Relaxed structures: Zr2Au3

In Zr2Au3, every Au atom was replaced by Cu, Ag or Cd. Each began in the structure of Zr2Au3, and the atoms and the lattice relaxed within its symmetry.

Zr2Au3 (P4/nmm), relaxed in r2SCAN+SOC:
{"group": "P4/nmm", "origin": 2, "cell": {"a": 3.56, "c": 15.08}, "sites": [["Au", "2c", 0.25, 0.25, 0.1573], ["Au", "2c", 0.25, 0.25, 0.5474], ["Au", "2c", 0.25, 0.25, 0.741], ["Zr", "2c", 0.25, 0.25, 0.3537], ["Zr", "2c", 0.25, 0.25, 0.937]]}

Zr2Au3 (P4/nmm), relaxed in HSE12s:
{"group": "P4/nmm", "origin": 2, "cell": {"a": 3.553, "c": 15.159}, "sites": [["Au", "2c", 0.25, 0.25, 0.1584], ["Au", "2c", 0.25, 0.25, 0.5472], ["Au", "2c", 0.25, 0.25, 0.7408], ["Zr", "2c", 0.25, 0.25, 0.3538], ["Zr", "2c", 0.25, 0.25, 0.9377]]}

Zr2Cu3 (P4/nmm), relaxed in PBEsol (doubtful: two programs disagree under PBEsol):
{"group": "P4/nmm", "origin": 2, "cell": {"a": 3.254, "c": 14.818}, "sites": [["Cu", "2c", 0.25, 0.25, 0.1738], ["Cu", "2c", 0.25, 0.25, 0.5391], ["Cu", "2c", 0.25, 0.25, 0.7459], ["Zr", "2c", 0.25, 0.25, 0.3569], ["Zr", "2c", 0.25, 0.25, 0.9315]]}

Zr2Cu3 (P4/nmm), relaxed in r2SCAN+SOC:
{"group": "P4/nmm", "origin": 2, "cell": {"a": 3.288, "c": 14.883}, "sites": [["Cu", "2c", 0.25, 0.25, 0.1743], ["Cu", "2c", 0.25, 0.25, 0.5394], ["Cu", "2c", 0.25, 0.25, 0.745], ["Zr", "2c", 0.25, 0.25, 0.357], ["Zr", "2c", 0.25, 0.25, 0.9313]]}

Zr2Cu3 (P4/nmm), relaxed in HSE12s:
{"group": "P4/nmm", "origin": 2, "cell": {"a": 3.317, "c": 14.93}, "sites": [["Cu", "2c", 0.25, 0.25, 0.173], ["Cu", "2c", 0.25, 0.25, 0.54], ["Cu", "2c", 0.25, 0.25, 0.7453], ["Zr", "2c", 0.25, 0.25, 0.3567], ["Zr", "2c", 0.25, 0.25, 0.9329]]}

Zr2Ag3 (P4/nmm), relaxed in r2SCAN+SOC:
{"group": "P4/nmm", "origin": 2, "cell": {"a": 3.515, "c": 15.63}, "sites": [["Ag", "2c", 0.25, 0.25, 0.1618], ["Ag", "2c", 0.25, 0.25, 0.5448], ["Ag", "2c", 0.25, 0.25, 0.7457], ["Zr", "2c", 0.25, 0.25, 0.3537], ["Zr", "2c", 0.25, 0.25, 0.9397]]}

Zr2Ag3 (P4/nmm), relaxed in HSE12s:
{"group": "P4/nmm", "origin": 2, "cell": {"a": 3.523, "c": 15.707}, "sites": [["Ag", "2c", 0.25, 0.25, 0.162], ["Ag", "2c", 0.25, 0.25, 0.5449], ["Ag", "2c", 0.25, 0.25, 0.7456], ["Zr", "2c", 0.25, 0.25, 0.3536], ["Zr", "2c", 0.25, 0.25, 0.9402]]}

Zr2Cd3 (P4/nmm), relaxed in PBEsol:
{"group": "P4/nmm", "origin": 2, "cell": {"a": 3.126, "c": 21.191}, "sites": [["Cd", "2c", 0.25, 0.25, 0.1574], ["Cd", "2c", 0.25, 0.25, 0.5476], ["Cd", "2c", 0.25, 0.25, 0.747], ["Zr", "2c", 0.25, 0.25, 0.3523], ["Zr", "2c", 0.25, 0.25, 0.9472]]}

Zr2Cd3 (P4/nmm), relaxed in r2SCAN+SOC:
{"group": "P4/nmm", "origin": 2, "cell": {"a": 3.179, "c": 21.19}, "sites": [["Cd", "2c", 0.25, 0.25, 0.1581], ["Cd", "2c", 0.25, 0.25, 0.5473], ["Cd", "2c", 0.25, 0.25, 0.7475], ["Zr", "2c", 0.25, 0.25, 0.352], ["Zr", "2c", 0.25, 0.25, 0.9471]]}

Zr2Cd3 (P4/nmm), relaxed in HSE06:
{"group": "P4/nmm", "origin": 2, "cell": {"a": 3.191, "c": 21.238}, "sites": [["Cd", "2c", 0.25, 0.25, 0.1575], ["Cd", "2c", 0.25, 0.25, 0.5481], ["Cd", "2c", 0.25, 0.25, 0.7475], ["Zr", "2c", 0.25, 0.25, 0.3516], ["Zr", "2c", 0.25, 0.25, 0.9483]]}

Zr2Cd3 (P4/nmm), relaxed in HSE12s:
{"group": "P4/nmm", "origin": 2, "cell": {"a": 3.196, "c": 21.301}, "sites": [["Cd", "2c", 0.25, 0.25, 0.1573], ["Cd", "2c", 0.25, 0.25, 0.5481], ["Cd", "2c", 0.25, 0.25, 0.7476], ["Zr", "2c", 0.25, 0.25, 0.3516], ["Zr", "2c", 0.25, 0.25, 0.9484]]}

Zr2Cd3 (P4/nmm), held on the lattice of Zr2Au3, relaxed in r2SCAN:
{"group": "P4/nmm", "origin": 2, "cell": {"a": 3.564, "c": 15.134}, "sites": [["Cd", "2c", 0.25, 0.25, 0.1525], ["Cd", "2c", 0.25, 0.25, 0.5475], ["Cd", "2c", 0.25, 0.25, 0.7513], ["Zr", "2c", 0.25, 0.25, 0.348], ["Zr", "2c", 0.25, 0.25, 0.9499]]}

Zr2Cd3 (P4/nmm), held on the lattice of Zr2Au3, relaxed in PBEsol:
{"group": "P4/nmm", "origin": 2, "cell": {"a": 3.529, "c": 15.016}, "sites": [["Cd", "2c", 0.25, 0.25, 0.1519], ["Cd", "2c", 0.25, 0.25, 0.5478], ["Cd", "2c", 0.25, 0.25, 0.7518], ["Zr", "2c", 0.25, 0.25, 0.3481], ["Zr", "2c", 0.25, 0.25, 0.9502]]}

Zr2Cd3 (P4/nmm), held on the lattice of Zr2Au3, relaxed in r2SCAN+SOC:
{"group": "P4/nmm", "origin": 2, "cell": {"a": 3.56, "c": 15.08}, "sites": [["Cd", "2c", 0.25, 0.25, 0.1527], ["Cd", "2c", 0.25, 0.25, 0.5475], ["Cd", "2c", 0.25, 0.25, 0.7512], ["Zr", "2c", 0.25, 0.25, 0.3482], ["Zr", "2c", 0.25, 0.25, 0.9498]]}

Zr2Cd3 (P4/nmm), held on the lattice of Zr2Au3, relaxed in HSE12s:
{"group": "P4/nmm", "origin": 2, "cell": {"a": 3.553, "c": 15.159}, "sites": [["Cd", "2c", 0.25, 0.25, 0.1527], ["Cd", "2c", 0.25, 0.25, 0.5476], ["Cd", "2c", 0.25, 0.25, 0.7514], ["Zr", "2c", 0.25, 0.25, 0.3479], ["Zr", "2c", 0.25, 0.25, 0.9502]]}
